Relaxed structures: Pnma Sr2Si(001) on P4/nmm PrSF(001)

3 cells of Sr2Si(001) on 8 of PrSF(001), with [100] along [100]; the film is strained by +3.4% and −1.8% in the plane and −0.6% along its normal. The learned potential PET-MAD placed the film on the substrate, for up to three pairs of terminations. DFT then relaxed up to 6 Å on each side of the interface, with the rest of the substrate held and the rest of the film rigid, and the same atoms of each slab alone.

The interface (48 F, 48 Pr, 48 S, 30 Si and 60 Sr atoms), relaxed in r2SCAN+rVV10:
234
Lattice="7.9439 0 0 0 15.8878 0 0 0 57.6" pbc="T T F"
S 1.99 0 6.9
S 5.963 0 6.9
S 1.99 3.972 6.9
S 5.963 3.972 6.9
S 1.99 7.944 6.9
S 5.963 7.944 6.9
S 1.99 11.916 6.9
S 5.963 11.916 6.9
Pr 0.005 1.981 7.83
Pr 3.977 1.981 7.83
Pr 0.005 5.952 7.83
Pr 3.977 5.952 7.83
Pr 0.005 9.924 7.83
Pr 3.977 9.924 7.83
Pr 0.005 13.896 7.83
Pr 3.977 13.896 7.83
F 1.989 1.982 9.472
F 5.961 1.982 9.472
F 0.007 3.968 9.474
F 3.978 3.968 9.474
F 1.989 5.954 9.472
F 5.961 5.954 9.472
F 0.007 7.939 9.474
F 3.978 7.939 9.474
F 1.989 9.926 9.472
F 5.961 9.926 9.472
F 0.007 11.911 9.474
F 3.978 11.911 9.474
F 1.989 13.898 9.472
F 5.961 13.898 9.472
F 0.007 15.883 9.474
F 3.978 15.883 9.474
Pr 1.987 3.97 11.1
Pr 5.959 3.97 11.1
Pr 1.987 7.942 11.1
Pr 5.959 7.942 11.1
Pr 1.987 11.914 11.1
Pr 5.959 11.914 11.1
Pr 1.987 15.886 11.1
Pr 5.959 15.886 11.1
S 0 1.986 11.969
S 3.972 1.986 11.969
S 0 5.958 11.969
S 3.972 5.958 11.969
S 0 9.93 11.969
S 3.972 9.93 11.969
S 0 13.902 11.969
S 3.972 13.902 11.969
S 1.986 0 14.042
S 5.958 0 14.042
S 1.986 3.972 14.042
S 5.958 3.972 14.042
S 1.986 7.944 14.042
S 5.958 7.944 14.042
S 1.986 11.916 14.042
S 5.958 11.916 14.042
Pr 0 1.986 14.888
Pr 3.972 1.986 14.888
Pr 0 5.958 14.888
Pr 3.972 5.958 14.888
Pr 0 9.93 14.888
Pr 3.972 9.93 14.888
Pr 0 13.902 14.888
Pr 3.972 13.902 14.888
F 0 0 16.469
F 3.972 0 16.469
F 1.986 1.986 16.469
F 5.958 1.986 16.469
F 0 3.972 16.469
F 3.972 3.972 16.469
F 1.986 5.958 16.469
F 5.958 5.958 16.469
F 0 7.944 16.469
F 3.972 7.944 16.469
F 1.986 9.93 16.469
F 5.958 9.93 16.469
F 0 11.916 16.469
F 3.972 11.916 16.469
F 1.986 13.902 16.469
F 5.958 13.902 16.469
Pr 1.986 0 18.051
Pr 5.958 0 18.051
Pr 1.986 3.972 18.051
Pr 5.958 3.972 18.051
Pr 1.986 7.944 18.051
Pr 5.958 7.944 18.051
Pr 1.986 11.916 18.051
Pr 5.958 11.916 18.051
S 0 1.986 18.897
S 3.972 1.986 18.897
S 0 5.958 18.897
S 3.972 5.958 18.897
S 0 9.93 18.897
S 3.972 9.93 18.897
S 0 13.902 18.897
S 3.972 13.902 18.897
S 1.986 0 20.97
S 5.958 0 20.97
S 1.986 3.972 20.97
S 5.958 3.972 20.97
S 1.986 7.944 20.97
S 5.958 7.944 20.97
S 1.986 11.916 20.97
S 5.958 11.916 20.97
Pr 3.96 5.95 21.749
Pr 3.96 9.937 21.749
Pr 0.024 1.984 21.791
Pr 3.952 1.98 21.78
Pr 0.013 5.953 21.756
Pr 0.013 9.934 21.756
Pr 0.024 13.904 21.791
Pr 3.952 13.907 21.779
F 0.046 0 23.446
F 5.938 1.992 23.384
F 0.043 4.014 23.437
F 5.942 5.952 23.357
F 0.041 7.943 23.387
F 3.935 7.943 23.418
F 5.942 9.934 23.357
F 0.043 11.873 23.437
F 5.938 13.893 23.384
F 3.948 0 23.485
F 2.038 1.994 23.536
F 3.943 3.965 23.473
F 2.007 5.951 23.493
F 2.007 9.934 23.493
F 3.943 11.922 23.473
F 2.038 13.891 23.536
Pr 5.962 3.991 24.848
Pr 5.955 7.943 24.813
Pr 5.962 11.895 24.848
Pr 5.966 -0.001 24.855
Pr 1.995 7.942 24.958
Pr 2.01 4 25.087
Pr 2.01 11.885 25.085
Pr 2.017 -0.001 25.163
S 7.899 2.038 25.84
S 7.899 13.847 25.84
S 7.855 6.038 25.946
S 7.856 9.849 25.947
S 4.068 5.97 25.988
S 4.067 9.915 25.99
S 4.118 1.962 26.109
S 4.117 13.923 26.108
Sr 7.759 7.945 28.446
Sr 7.663 2.627 28.629
Sr 7.664 13.258 28.63
Sr 4.396 -0.002 28.741
Sr 4.496 5.346 28.931
Sr 4.496 10.54 28.931
Si 1.385 15.886 29.229
Si 1.468 5.26 29.332
Si 1.468 10.625 29.341
Sr 2.39 2.629 30.81
Sr 2.376 7.94 30.838
Si 5.531 7.946 30.848
Sr 2.391 13.253 30.812
Si 5.479 2.653 30.947
Si 5.479 13.24 30.947
Sr 7.428 0.003 31.661
Sr 7.473 5.311 31.696
Sr 7.472 10.583 31.699
Sr 3.599 5.257 33.032
Sr 3.599 10.613 33.031
Sr 3.616 15.88 33.032
Si 1.524 2.621 33.849
Si 1.524 7.917 33.849
Si 1.524 13.213 33.849
Sr 6.264 2.648 34.011
Sr 6.264 7.944 34.011
Sr 6.264 13.24 34.011
Sr 0.779 5.269 35.536
Sr 0.779 10.565 35.536
Sr 0.779 15.861 35.536
Si 5.517 0.004 35.698
Si 5.517 5.3 35.698
Si 5.517 10.596 35.698
Sr 3.399 2.619 36.456
Sr 3.399 7.915 36.456
Sr 3.399 13.211 36.456
Sr 7.377 2.609 37.844
Sr 7.377 7.905 37.844
Sr 7.377 13.2 37.844
Si 1.551 5.292 38.596
Si 1.551 10.587 38.596
Si 1.551 15.883 38.596
Sr 4.755 5.27 38.761
Sr 4.755 10.566 38.761
Sr 4.755 15.862 38.761
Sr 2.293 2.647 40.291
Sr 2.293 7.943 40.291
Sr 2.293 13.239 40.291
Si 5.497 2.62 40.452
Si 5.497 7.916 40.452
Si 5.497 13.212 40.452
Sr 7.612 0.002 41.209
Sr 7.612 5.298 41.209
Sr 7.612 10.594 41.209
Sr 3.641 0.006 42.595
Sr 3.641 5.302 42.595
Sr 3.641 10.597 42.595
Si 1.524 2.621 43.353
Si 1.524 7.917 43.353
Si 1.524 13.213 43.353
Sr 6.264 2.648 43.515
Sr 6.264 7.944 43.515
Sr 6.264 13.24 43.515
Sr 0.779 5.269 45.04
Sr 0.779 10.565 45.04
Sr 0.779 15.861 45.04
Si 5.517 0.004 45.202
Si 5.517 5.3 45.202
Si 5.517 10.596 45.202
Sr 3.458 2.631 45.965
Sr 3.458 7.927 45.965
Sr 3.458 13.223 45.965
Sr 7.489 2.611 47.378
Sr 7.489 7.907 47.378
Sr 7.489 13.203 47.378
Si 1.514 5.262 48.215
Sr 4.68 5.269 48.224
Si 1.514 10.558 48.215
Sr 4.68 10.565 48.224
Si 1.514 15.854 48.215
Sr 4.68 15.861 48.224
Si 5.591 2.622 49.8
Si 5.591 7.918 49.8
Si 5.591 13.214 49.8
Sr 2.512 2.613 49.967
Sr 2.512 7.909 49.967
Sr 2.512 13.205 49.967
Sr 7.2 5.266 50.594
Sr 7.2 10.562 50.594
Sr 7.2 15.858 50.594

The strained slab of Pnma Sr2Si(001) alone (30 Si and 60 Sr atoms), relaxed in r2SCAN+rVV10:
90
Lattice="7.9439 0 0 0 15.8878 0 0 0 35.84" pbc="T T F"
Sr 7.859 2.644 6.838
Sr 7.858 7.94 6.838
Sr 7.859 13.236 6.838
Sr 4.614 5.292 7.516
Sr 4.614 10.588 7.516
Sr 4.614 15.885 7.516
Si 1.49 5.291 7.648
Si 1.49 10.586 7.647
Si 1.49 15.883 7.646
Sr 2.416 2.641 9.226
Si 5.595 2.646 9.231
Sr 2.417 7.937 9.226
Si 5.595 7.942 9.231
Sr 2.417 13.233 9.225
Si 5.595 13.238 9.231
Sr 7.563 -0.001 10.087
Sr 7.562 5.295 10.088
Sr 7.562 10.592 10.088
Sr 3.635 5.283 11.497
Sr 3.635 10.579 11.497
Sr 3.636 15.874 11.497
Si 1.568 2.617 12.245
Si 1.568 7.913 12.245
Si 1.568 13.209 12.245
Sr 6.309 2.644 12.407
Sr 6.309 7.94 12.407
Sr 6.309 13.236 12.407
Sr 0.824 5.265 13.932
Sr 0.824 10.561 13.932
Sr 0.824 15.857 13.932
Si 5.561 0 14.094
Si 5.561 5.296 14.094
Si 5.561 10.591 14.094
Sr 3.444 2.615 14.852
Sr 3.444 7.911 14.852
Sr 3.444 13.207 14.852
Sr 7.421 2.604 16.24
Sr 7.421 7.9 16.24
Sr 7.421 13.196 16.24
Si 1.596 5.287 16.992
Si 1.596 10.583 16.992
Si 1.596 15.879 16.992
Sr 4.8 5.266 17.157
Sr 4.8 10.562 17.157
Sr 4.8 15.858 17.157
Sr 2.338 2.643 18.686
Sr 2.338 7.939 18.686
Sr 2.338 13.235 18.686
Si 5.542 2.616 18.847
Si 5.542 7.912 18.847
Si 5.542 13.208 18.847
Sr 7.657 5.294 19.604
Sr 7.657 10.589 19.604
Sr 7.657 15.885 19.604
Sr 3.685 0.001 20.991
Sr 3.685 5.297 20.991
Sr 3.685 10.593 20.991
Si 1.568 2.617 21.749
Si 1.568 7.913 21.749
Si 1.568 13.209 21.749
Sr 6.309 2.644 21.91
Sr 6.309 7.94 21.91
Sr 6.309 13.236 21.91
Sr 0.824 5.265 23.435
Sr 0.824 10.561 23.435
Sr 0.824 15.857 23.435
Si 5.561 0 23.598
Si 5.561 5.296 23.598
Si 5.561 10.591 23.598
Sr 3.503 2.627 24.36
Sr 3.503 7.923 24.36
Sr 3.503 13.219 24.36
Sr 7.534 2.607 25.774
Sr 7.534 7.903 25.774
Sr 7.534 13.199 25.774
Si 1.558 5.258 26.611
Sr 4.724 5.265 26.62
Si 1.558 10.554 26.611
Sr 4.724 10.561 26.62
Si 1.558 15.85 26.611
Sr 4.724 15.856 26.62
Si 5.636 2.617 28.196
Si 5.636 7.913 28.196
Si 5.636 13.209 28.196
Sr 2.557 2.609 28.363
Sr 2.557 7.905 28.363
Sr 2.557 13.201 28.363
Sr 7.244 5.262 28.99
Sr 7.244 10.557 28.99
Sr 7.244 15.853 28.99
